Relaxed structures from a DFT study of Y on Mo's site in free-standing monolayer 2H-MoS2

They can include metastable forms and reference structures, such as a clean host or a free molecule. Learned potentials proposed many of the starting structures, and made any amorphous part.

A slab (Mo35S72Y, charge -2, net moment 1 μB), relaxed in r2SCAN+rVV10:
108
Lattice="19.0338 0 0 -9.5169 16.4837 0 0 0 19" pbc="T T F"
S 6.351 1.831 7.946
S 9.519 1.832 7.944
S 12.688 1.831 7.945
S 0.003 2.057 7.892
S 4.762 4.583 7.946
S 7.934 4.579 7.944
S 11.105 4.579 7.944
S 14.277 4.583 7.945
S -1.601 4.66 7.938
S 1.606 4.659 7.938
S 6.347 7.326 7.944
S 9.519 7.326 7.944
S 12.692 7.326 7.943
S -3.171 7.351 7.936
S 0.003 7.362 7.935
S 3.176 7.35 7.937
S -4.736 10.06 7.936
S -1.576 10.078 7.936
S 1.581 10.078 7.936
S 4.741 10.06 7.936
S 7.93 10.07 7.945
S 11.109 10.07 7.945
S -6.281 12.766 7.938
S -3.139 12.803 7.935
S 0.003 12.812 7.936
S 3.144 12.803 7.935
S 6.286 12.766 7.938
S -7.733 15.456 7.891
S -4.677 15.543 7.938
S 4.682 15.542 7.938
S 7.739 15.455 7.891
S -1.562 15.557 7.936
S 1.567 15.557 7.936
S 3.165 1.825 7.967
S 15.876 1.825 7.967
S 9.52 12.833 7.967
Y 0.003 0 9.501
Mo 4.762 2.748 9.499
Mo 7.936 2.748 9.498
Mo 11.103 2.748 9.498
Mo 14.277 2.748 9.498
Mo -1.599 2.857 9.499
Mo 1.606 2.856 9.499
Mo -3.182 5.539 9.498
Mo 3.187 5.539 9.499
Mo 6.349 5.496 9.498
Mo 9.519 5.495 9.498
Mo 12.69 5.496 9.498
Mo 0.002 5.555 9.499
Mo -4.751 8.245 9.498
Mo 4.755 8.245 9.498
Mo 7.932 8.24 9.498
Mo 11.106 8.24 9.498
Mo -1.582 8.262 9.498
Mo 1.588 8.262 9.498
Mo -6.31 10.957 9.499
Mo -3.152 10.98 9.498
Mo 0.003 10.989 9.498
Mo 3.157 10.98 9.498
Mo 6.315 10.957 9.498
Mo 9.519 10.988 9.499
Mo -7.842 13.668 9.499
Mo -4.704 13.706 9.499
Mo -1.567 13.726 9.498
Mo 1.572 13.726 9.498
Mo 4.708 13.706 9.498
Mo 7.847 13.668 9.499
Mo -6.239 16.444 9.5
Mo 6.244 16.443 9.499
Mo -3.126 16.472 9.499
Mo 0.002 16.478 9.498
Mo 3.13 16.472 9.498
S 3.165 1.826 11.032
S 15.875 1.825 11.031
S 9.52 12.832 11.031
S 6.352 1.831 11.052
S 9.52 1.832 11.053
S 12.687 1.831 11.052
S 0.003 2.058 11.108
S 4.763 4.583 11.052
S 7.934 4.579 11.053
S 11.105 4.579 11.053
S 14.276 4.583 11.052
S -1.601 4.661 11.06
S 1.606 4.66 11.06
S 6.347 7.326 11.053
S 9.519 7.325 11.053
S 12.692 7.326 11.053
S -3.171 7.351 11.06
S 0.003 7.363 11.062
S 3.176 7.351 11.06
S -4.735 10.06 11.06
S -1.576 10.078 11.06
S 1.581 10.078 11.06
S 4.74 10.06 11.06
S 7.93 10.07 11.052
S 11.108 10.07 11.052
S -6.28 12.765 11.06
S -3.138 12.803 11.062
S 0.003 12.812 11.06
S 3.143 12.803 11.061
S 6.285 12.765 11.059
S -7.733 15.455 11.109
S -4.677 15.542 11.06
S 4.681 15.542 11.059
S 7.737 15.455 11.108
S -1.562 15.557 11.06
S 1.567 15.557 11.06

A slab (Mo35S72Y, charge -2, net moment 1 μB), relaxed in HSE06:
108
Lattice="18.902 0 0 -9.451 16.3696 0 0 0 19" pbc="T T F"
S -0.001 2.052 7.899
S -1.593 4.63 7.947
S 1.593 4.628 7.947
S -3.152 7.3 7.946
S 0 7.311 7.945
S 3.152 7.3 7.946
S -4.705 9.99 7.946
S -1.568 10.008 7.946
S 1.568 10.008 7.946
S 4.705 9.99 7.946
S -6.239 12.676 7.948
S -3.12 12.714 7.945
S 0 12.723 7.946
S 3.119 12.714 7.944
S 6.239 12.675 7.947
S -7.674 15.344 7.897
S 7.674 15.344 7.899
S -4.646 15.435 7.948
S -1.553 15.449 7.946
S 1.553 15.449 7.946
S 4.645 15.434 7.947
S 3.143 1.814 7.977
S 6.307 1.818 7.955
S 9.451 1.819 7.953
S 12.596 1.818 7.954
S 15.762 1.813 7.977
S 7.877 4.548 7.954
S 11.025 4.548 7.953
S 4.728 4.552 7.955
S 14.174 4.552 7.954
S 6.301 7.275 7.954
S 9.451 7.274 7.953
S 12.601 7.275 7.953
S 7.872 9.999 7.955
S 11.03 9.999 7.955
S 9.452 12.741 7.977
Y 0.004 -0.002 9.5
Mo 4.729 2.73 9.5
Mo 7.879 2.729 9.5
Mo 11.024 2.729 9.499
Mo 14.174 2.73 9.499
Mo -1.592 2.841 9.5
Mo 1.594 2.838 9.5
Mo -3.164 5.501 9.5
Mo 0 5.518 9.5
Mo 3.163 5.501 9.5
Mo 6.303 5.458 9.5
Mo 9.451 5.456 9.5
Mo 12.599 5.458 9.5
Mo -4.72 8.188 9.5
Mo -1.574 8.204 9.5
Mo 1.574 8.204 9.5
Mo 4.72 8.188 9.5
Mo 7.875 8.181 9.5
Mo 11.027 8.181 9.5
Mo -6.268 10.879 9.5
Mo -3.133 10.904 9.5
Mo 0 10.913 9.5
Mo 3.133 10.904 9.5
Mo 6.268 10.879 9.5
Mo 9.451 10.909 9.5
Mo -7.79 13.569 9.5
Mo -4.673 13.611 9.5
Mo -1.559 13.631 9.5
Mo 1.559 13.63 9.499
Mo 4.673 13.611 9.499
Mo 7.79 13.57 9.5
Mo -6.195 16.332 9.5
Mo 6.195 16.327 9.499
Mo -3.105 16.358 9.5
Mo 0 16.363 9.5
Mo 3.105 16.358 9.499
S 3.143 1.814 11.023
S 6.307 1.818 11.045
S 9.452 1.819 11.046
S 12.596 1.818 11.045
S 15.762 1.813 11.022
S 7.877 4.548 11.046
S 11.025 4.547 11.046
S 4.728 4.552 11.045
S 14.174 4.552 11.045
S 6.301 7.275 11.046
S 9.451 7.274 11.046
S 12.601 7.275 11.046
S 7.872 9.999 11.045
S 11.029 9.999 11.045
S 9.451 12.741 11.023
S -0.001 2.052 11.101
S -1.593 4.63 11.053
S 1.593 4.628 11.053
S -3.152 7.3 11.053
S 0 7.311 11.055
S 3.152 7.3 11.054
S -4.705 9.99 11.054
S -1.568 10.008 11.054
S 1.568 10.008 11.054
S 4.705 9.99 11.054
S -6.239 12.676 11.052
S -3.119 12.714 11.055
S 0 12.723 11.053
S 3.119 12.714 11.055
S 6.239 12.675 11.052
S -7.675 15.344 11.103
S 7.674 15.344 11.1
S -4.646 15.435 11.053
S -1.553 15.449 11.054
S 1.553 15.449 11.053
S 4.644 15.434 11.052

A slab (Mo35S72Y, charge +2, net moment 1 μB), relaxed in rev-vdW-DF2:
108
Lattice="19.0201 0 0 -9.5101 16.4719 0 0 0 19" pbc="T T F"
S 6.351 1.838 7.93
S 9.511 1.834 7.927
S 12.669 1.837 7.93
S 0.001 2.09 7.903
S 4.768 4.576 7.931
S 7.929 4.577 7.931
S 11.092 4.578 7.931
S 14.253 4.576 7.932
S -1.611 4.688 7.919
S 1.612 4.689 7.917
S -3.179 7.348 7.925
S 3.179 7.347 7.925
S 6.347 7.318 7.927
S 9.511 7.313 7.93
S 12.674 7.317 7.927
S 0.001 7.364 7.924
S -4.736 10.045 7.925
S 4.738 10.045 7.925
S -1.579 10.071 7.924
S 1.58 10.071 7.924
S 7.925 10.05 7.93
S 11.095 10.051 7.93
S -6.268 12.738 7.925
S 6.269 12.739 7.926
S -3.133 12.79 7.923
S 0.001 12.803 7.924
S 3.134 12.79 7.923
S -7.706 15.435 7.903
S 7.709 15.436 7.905
S -4.648 15.522 7.919
S 4.651 15.524 7.922
S -1.559 15.551 7.926
S 1.56 15.551 7.927
S 3.148 1.823 7.957
S 15.87 1.826 7.956
S 9.512 12.812 7.95
Y 0.002 0.004 9.497
Mo 6.385 0.003 9.501
Mo 9.51 0.004 9.502
Mo 12.635 0.003 9.502
Mo 4.755 2.741 9.501
Mo 7.933 2.747 9.501
Mo 11.088 2.748 9.502
Mo 14.263 2.742 9.502
Mo -1.604 2.901 9.501
Mo 1.603 2.905 9.501
Mo 3.197 5.531 9.501
Mo 6.345 5.495 9.501
Mo 9.51 5.489 9.502
Mo 12.676 5.495 9.502
Mo 15.824 5.532 9.502
Mo 0 5.553 9.501
Mo 4.76 8.232 9.502
Mo 7.926 8.227 9.502
Mo 11.095 8.227 9.502
Mo 14.26 8.232 9.502
Mo -1.587 8.256 9.501
Mo 1.588 8.257 9.501
Mo -6.316 10.936 9.501
Mo 6.317 10.937 9.502
Mo -3.156 10.97 9.501
Mo 0 10.98 9.502
Mo 3.157 10.97 9.502
Mo 9.509 10.97 9.502
Mo -7.826 13.64 9.501
Mo 7.828 13.642 9.502
Mo -4.7 13.694 9.501
Mo -1.566 13.718 9.502
Mo 1.567 13.718 9.502
Mo 4.7 13.694 9.502
Mo -6.202 16.406 9.501
Mo 6.208 16.409 9.502
S 3.147 1.823 11.045
S 15.871 1.826 11.047
S 6.35 1.838 11.072
S 9.51 1.834 11.076
S 12.669 1.837 11.074
S 0.002 2.088 11.097
S 4.768 4.576 11.071
S 7.928 4.577 11.072
S 11.092 4.578 11.073
S 14.253 4.576 11.071
S -1.611 4.687 11.084
S 1.611 4.689 11.085
S -3.179 7.348 11.078
S 3.179 7.347 11.077
S 6.347 7.317 11.076
S 9.511 7.313 11.073
S 12.674 7.317 11.076
S 0.001 7.364 11.079
S -4.737 10.045 11.078
S 4.738 10.045 11.079
S -1.579 10.07 11.079
S 1.58 10.071 11.079
S 7.925 10.05 11.073
S 11.095 10.051 11.073
S -6.268 12.738 11.077
S 6.27 12.739 11.078
S -3.134 12.79 11.08
S 0 12.802 11.08
S 3.134 12.79 11.081
S 9.512 12.813 11.052
S -7.707 15.436 11.097
S 7.712 15.437 11.097
S -4.649 15.522 11.083
S 4.652 15.524 11.082
S -1.56 15.551 11.077
S 1.56 15.551 11.077

A slab (Mo35S72Y, charge +1, net moment 2 μB), relaxed in rev-vdW-DF2:
108
Lattice="19.0201 0 0 -9.5101 16.4719 0 0 0 19" pbc="T T F"
S 6.35 1.837 7.928
S 9.511 1.835 7.925
S 12.672 1.837 7.928
S 0 2.076 7.903
S 4.766 4.58 7.928
S 7.93 4.577 7.927
S 11.092 4.578 7.927
S 14.255 4.579 7.928
S -1.61 4.678 7.92
S 1.611 4.676 7.92
S -3.177 7.346 7.922
S 3.178 7.346 7.921
S 6.345 7.318 7.925
S 9.511 7.316 7.927
S 12.676 7.318 7.925
S 0.001 7.362 7.92
S -4.736 10.046 7.921
S 4.737 10.046 7.921
S -1.578 10.069 7.92
S 1.579 10.069 7.92
S 7.927 10.054 7.928
S 11.095 10.054 7.928
S -6.264 12.739 7.92
S 6.266 12.739 7.92
S -3.134 12.79 7.92
S 0.001 12.803 7.92
S 3.135 12.79 7.92
S -7.71 15.433 7.902
S 7.712 15.434 7.903
S -4.654 15.527 7.92
S 4.654 15.527 7.92
S -1.558 15.55 7.921
S 1.559 15.55 7.922
S 3.16 1.823 7.953
S 15.864 1.823 7.954
S 9.512 12.824 7.953
Y 0.002 -0.001 9.504
Mo 6.39 -0.001 9.497
Mo 9.511 0.003 9.497
Mo 12.632 0 9.497
Mo 4.76 2.748 9.498
Mo 7.932 2.748 9.497
Mo 11.09 2.748 9.497
Mo 14.262 2.747 9.498
Mo -1.6 2.885 9.499
Mo 1.603 2.882 9.499
Mo -3.194 5.533 9.497
Mo 3.195 5.533 9.497
Mo 6.347 5.494 9.497
Mo 9.511 5.49 9.497
Mo 12.675 5.494 9.497
Mo 0.001 5.554 9.498
Mo 4.758 8.234 9.497
Mo 7.926 8.229 9.497
Mo 11.096 8.228 9.497
Mo 14.263 8.234 9.497
Mo -1.586 8.255 9.497
Mo 1.588 8.255 9.497
Mo -6.315 10.939 9.497
Mo 6.316 10.939 9.497
Mo -3.154 10.969 9.497
Mo 0.001 10.981 9.497
Mo 3.155 10.969 9.497
Mo 9.511 10.975 9.498
Mo -7.814 13.642 9.499
Mo 7.816 13.642 9.499
Mo -4.699 13.694 9.497
Mo -1.566 13.718 9.497
Mo 1.568 13.718 9.497
Mo 4.7 13.694 9.498
Mo -6.211 16.418 9.499
Mo 6.212 16.416 9.499
S 3.161 1.823 11.044
S 15.863 1.823 11.042
S 9.512 12.823 11.044
S 6.351 1.836 11.067
S 9.511 1.835 11.069
S 12.671 1.837 11.067
S 0 2.08 11.097
S 4.767 4.581 11.067
S 7.93 4.577 11.067
S 11.092 4.578 11.067
S 14.255 4.58 11.067
S -1.61 4.68 11.076
S 1.611 4.678 11.075
S -3.177 7.347 11.072
S 3.178 7.346 11.073
S 6.345 7.318 11.069
S 9.511 7.316 11.067
S 12.676 7.318 11.069
S 0.001 7.362 11.074
S -4.736 10.046 11.072
S 4.737 10.046 11.072
S -1.577 10.07 11.073
S 1.579 10.07 11.073
S 7.927 10.053 11.067
S 11.095 10.054 11.067
S -6.262 12.738 11.075
S 6.264 12.738 11.076
S -3.133 12.79 11.074
S 0.001 12.803 11.073
S 3.135 12.79 11.074
S -7.707 15.431 11.098
S 7.709 15.432 11.098
S -4.652 15.526 11.076
S -1.558 15.55 11.072
S 1.559 15.55 11.072
S 4.652 15.527 11.075

A slab (Mo35S72Y, net moment 1 μB), relaxed in rev-vdW-DF2:
108
Lattice="19.0201 0 0 -9.5101 16.4719 0 0 0 19" pbc="T T F"
S 6.346 1.835 7.934
S 9.51 1.835 7.932
S 12.667 1.836 7.932
S 15.846 1.834 7.946
S 0.003 2.067 7.902
S 4.762 4.58 7.931
S 7.928 4.577 7.933
S 11.09 4.579 7.932
S 14.254 4.584 7.933
S -1.612 4.664 7.931
S 1.606 4.675 7.923
S -3.176 7.346 7.926
S 3.175 7.345 7.926
S 6.343 7.319 7.931
S 9.51 7.318 7.932
S 12.676 7.319 7.932
S -0.001 7.361 7.924
S -4.733 10.045 7.926
S 4.736 10.049 7.924
S -1.577 10.068 7.927
S 1.578 10.07 7.926
S 7.925 10.057 7.929
S 11.094 10.058 7.933
S -6.257 12.737 7.921
S 6.265 12.743 7.921
S -3.13 12.788 7.926
S 0.002 12.803 7.927
S 3.135 12.792 7.922
S -7.701 15.429 7.899
S 7.724 15.437 7.901
S -4.648 15.523 7.92
S -1.556 15.548 7.927
S 1.56 15.549 7.924
S 4.665 15.536 7.929
S 3.158 1.815 7.958
S 9.518 12.829 7.955
Mo 9.512 0 9.501
Mo 4.754 2.749 9.499
Mo 7.929 2.748 9.501
Mo 11.089 2.751 9.501
Mo 14.256 2.75 9.499
Mo -1.611 2.852 9.499
Mo 1.588 2.877 9.498
Mo -3.194 5.536 9.501
Mo 3.191 5.532 9.499
Mo 6.343 5.492 9.5
Mo 9.508 5.492 9.501
Mo 12.672 5.493 9.502
Mo 0.001 5.555 9.499
Mo -4.755 8.235 9.502
Mo 4.755 8.236 9.499
Mo 7.925 8.232 9.499
Mo 11.095 8.231 9.501
Mo -1.586 8.252 9.502
Mo 1.586 8.254 9.5
Mo -6.31 10.94 9.5
Mo 6.315 10.942 9.497
Mo -3.152 10.968 9.502
Mo 0.001 10.981 9.502
Mo 3.155 10.972 9.499
Mo 9.506 10.979 9.498
Mo -7.807 13.637 9.498
Mo -4.695 13.693 9.5
Mo -1.564 13.718 9.502
Mo 1.571 13.719 9.5
Mo 4.7 13.694 9.496
Mo 7.814 13.659 9.496
Mo -6.202 16.413 9.499
Mo 6.237 16.441 9.497
Y -9.497 16.466 9.504
Mo -3.119 16.467 9.501
Mo 3.119 16.47 9.498
S 3.156 1.814 11.039
S 15.847 1.831 11.05
S 9.516 12.83 11.038
S 6.344 1.836 11.066
S 9.51 1.835 11.07
S 12.669 1.834 11.067
S 0.002 2.07 11.098
S 4.761 4.58 11.068
S 7.926 4.577 11.069
S 11.09 4.578 11.07
S 14.256 4.582 11.068
S -1.611 4.663 11.068
S 1.606 4.674 11.075
S -3.176 7.345 11.077
S 3.176 7.345 11.073
S 6.342 7.32 11.068
S 9.509 7.319 11.069
S 12.675 7.319 11.071
S 0 7.359 11.077
S -4.735 10.046 11.076
S 4.738 10.05 11.072
S -1.576 10.068 11.077
S 1.58 10.07 11.075
S 7.924 10.059 11.067
S 11.092 10.06 11.065
S -6.26 12.738 11.078
S 6.266 12.744 11.071
S -3.132 12.789 11.077
S 0.004 12.804 11.076
S 3.138 12.793 11.075
S -7.699 15.426 11.101
S 7.719 15.434 11.096
S -4.65 15.524 11.079
S -1.556 15.549 11.076
S 1.563 15.55 11.076
S 4.667 15.535 11.065

A slab (Mo35S72Y, charge -1), relaxed in rev-vdW-DF2:
108
Lattice="19.0201 0 0 -9.5101 16.4719 0 0 0 19" pbc="T T F"
S 6.347 1.833 7.933
S 9.51 1.832 7.931
S 12.673 1.833 7.933
S 0 2.072 7.903
S 4.76 4.581 7.933
S 7.927 4.577 7.931
S 11.092 4.577 7.931
S 14.259 4.581 7.933
S -1.608 4.67 7.928
S 1.608 4.67 7.928
S -3.174 7.348 7.924
S 3.174 7.348 7.924
S 6.342 7.32 7.931
S 9.51 7.318 7.931
S 12.678 7.32 7.931
S 0 7.361 7.923
S -4.734 10.049 7.924
S 4.734 10.049 7.924
S -1.578 10.071 7.924
S 1.577 10.071 7.924
S 7.923 10.059 7.933
S 11.096 10.059 7.933
S -6.27 12.745 7.928
S 6.27 12.745 7.928
S -3.136 12.792 7.923
S 0 12.803 7.924
S 3.135 12.791 7.922
S -7.716 15.437 7.902
S 7.716 15.436 7.903
S -4.663 15.53 7.928
S -1.56 15.547 7.924
S 1.559 15.547 7.924
S 4.661 15.529 7.928
S 3.162 1.826 7.955
S 15.859 1.825 7.956
S 9.51 12.821 7.955
Y 0 0 9.5
Mo 4.759 2.748 9.499
Mo 7.929 2.748 9.499
Mo 11.091 2.748 9.499
Mo 14.261 2.747 9.499
Mo -1.6 2.866 9.5
Mo 1.601 2.865 9.5
Mo -3.19 5.539 9.499
Mo 3.189 5.539 9.499
Mo 6.344 5.493 9.499
Mo 9.51 5.491 9.499
Mo 12.676 5.493 9.499
Mo 0 5.558 9.499
Mo -4.752 8.238 9.499
Mo 4.752 8.238 9.499
Mo 7.925 8.232 9.499
Mo 11.094 8.231 9.499
Mo -1.585 8.256 9.499
Mo 1.585 8.256 9.499
Mo -6.309 10.94 9.499
Mo 6.308 10.94 9.499
Mo -3.153 10.971 9.499
Mo 0 10.981 9.499
Mo 3.153 10.971 9.499
Mo 9.51 10.977 9.499
Mo -7.83 13.654 9.5
Mo -4.698 13.693 9.499
Mo -1.568 13.717 9.499
Mo 1.567 13.717 9.499
Mo 4.697 13.693 9.499
Mo 7.829 13.653 9.5
Mo -6.229 16.426 9.5
Mo 6.228 16.425 9.5
Mo -3.119 16.465 9.499
Mo 0 16.468 9.499
Mo 3.118 16.465 9.499
S 3.162 1.826 11.044
S 15.858 1.826 11.044
S 9.51 12.821 11.044
S 6.347 1.833 11.066
S 9.51 1.832 11.067
S 12.672 1.833 11.066
S 0 2.072 11.097
S 4.761 4.581 11.066
S 7.927 4.577 11.067
S 11.092 4.577 11.067
S 14.259 4.581 11.066
S -1.608 4.671 11.071
S 1.608 4.67 11.071
S -3.174 7.348 11.074
S 3.174 7.348 11.074
S 6.342 7.32 11.067
S 9.51 7.318 11.067
S 12.678 7.32 11.067
S 0 7.362 11.076
S -4.734 10.049 11.074
S 4.733 10.049 11.074
S -1.578 10.071 11.074
S 1.577 10.071 11.074
S 7.923 10.059 11.066
S 11.097 10.059 11.065
S -6.27 12.744 11.071
S 6.269 12.744 11.071
S -3.135 12.791 11.075
S 0 12.803 11.074
S 3.135 12.791 11.076
S -7.716 15.436 11.098
S 7.716 15.436 11.097
S -4.662 15.529 11.071
S -1.56 15.547 11.074
S 1.559 15.547 11.074
S 4.661 15.529 11.071

A slab (Mo35S72Y, charge -2, net moment 1 μB), relaxed in rev-vdW-DF2:
108
Lattice="19.0201 0 0 -9.5101 16.4719 0 0 0 19" pbc="T T F"
S 6.344 1.829 7.934
S 9.51 1.829 7.932
S 12.677 1.829 7.933
S 0 2.052 7.88
S 4.756 4.58 7.934
S 7.925 4.576 7.932
S 11.095 4.576 7.932
S 14.264 4.579 7.933
S -1.601 4.656 7.925
S 1.601 4.655 7.926
S -3.171 7.345 7.924
S 3.171 7.345 7.924
S 6.339 7.321 7.932
S 9.51 7.32 7.932
S 12.681 7.321 7.932
S 0 7.356 7.923
S -4.735 10.054 7.924
S -1.577 10.07 7.924
S 1.577 10.07 7.924
S 4.734 10.053 7.924
S 7.922 10.064 7.933
S 11.098 10.064 7.933
S -6.279 12.758 7.926
S -3.139 12.794 7.923
S 0 12.803 7.924
S 3.139 12.794 7.923
S 6.279 12.757 7.925
S -7.733 15.446 7.88
S 7.733 15.446 7.88
S -4.678 15.531 7.926
S -1.564 15.545 7.924
S 1.564 15.545 7.924
S 4.677 15.531 7.925
S 3.16 1.824 7.956
S 15.862 1.823 7.956
S 9.511 12.824 7.955
Y 0 0 9.501
Mo 4.757 2.746 9.499
Mo 7.927 2.745 9.498
Mo 11.093 2.745 9.498
Mo 14.264 2.746 9.498
Mo -1.6 2.854 9.499
Mo 1.601 2.853 9.499
Mo -3.182 5.535 9.498
Mo 3.181 5.535 9.499
Mo 6.341 5.493 9.498
Mo 9.51 5.491 9.498
Mo 12.679 5.493 9.498
Mo 0 5.551 9.499
Mo -4.749 8.239 9.498
Mo 4.749 8.239 9.498
Mo 7.924 8.234 9.498
Mo 11.096 8.234 9.498
Mo -1.584 8.255 9.498
Mo 1.584 8.256 9.498
Mo -6.308 10.949 9.499
Mo 6.308 10.949 9.498
Mo -3.152 10.973 9.498
Mo 0 10.981 9.498
Mo 3.152 10.973 9.498
Mo 9.51 10.979 9.499
Mo -7.839 13.659 9.499
Mo -4.703 13.697 9.499
Mo -1.569 13.716 9.498
Mo 1.569 13.716 9.498
Mo 4.703 13.697 9.498
Mo 7.839 13.659 9.499
Mo -6.238 16.431 9.5
Mo 6.238 16.43 9.499
Mo -3.126 16.46 9.499
Mo 0 16.465 9.498
Mo 3.126 16.46 9.498
S 3.16 1.824 11.043
S 15.861 1.824 11.042
S 9.51 12.823 11.043
S 6.344 1.829 11.064
S 9.51 1.829 11.065
S 12.676 1.829 11.063
S 0 2.053 11.119
S 4.756 4.58 11.064
S 7.926 4.576 11.065
S 11.095 4.576 11.064
S 14.264 4.579 11.063
S -1.602 4.657 11.072
S 1.601 4.656 11.072
S -3.171 7.345 11.072
S 3.171 7.345 11.073
S 6.339 7.321 11.065
S 9.51 7.32 11.064
S 12.681 7.321 11.065
S 0 7.357 11.074
S -4.734 10.053 11.072
S -1.577 10.071 11.072
S 1.577 10.071 11.072
S 4.734 10.053 11.072
S 7.922 10.063 11.063
S 11.098 10.063 11.063
S -6.279 12.757 11.072
S -3.139 12.793 11.074
S 0 12.803 11.072
S 3.139 12.793 11.074
S 6.279 12.757 11.072
S -7.732 15.445 11.12
S 7.732 15.445 11.119
S -4.677 15.531 11.072
S -1.564 15.545 11.073
S 1.563 15.545 11.072
S 4.676 15.531 11.072
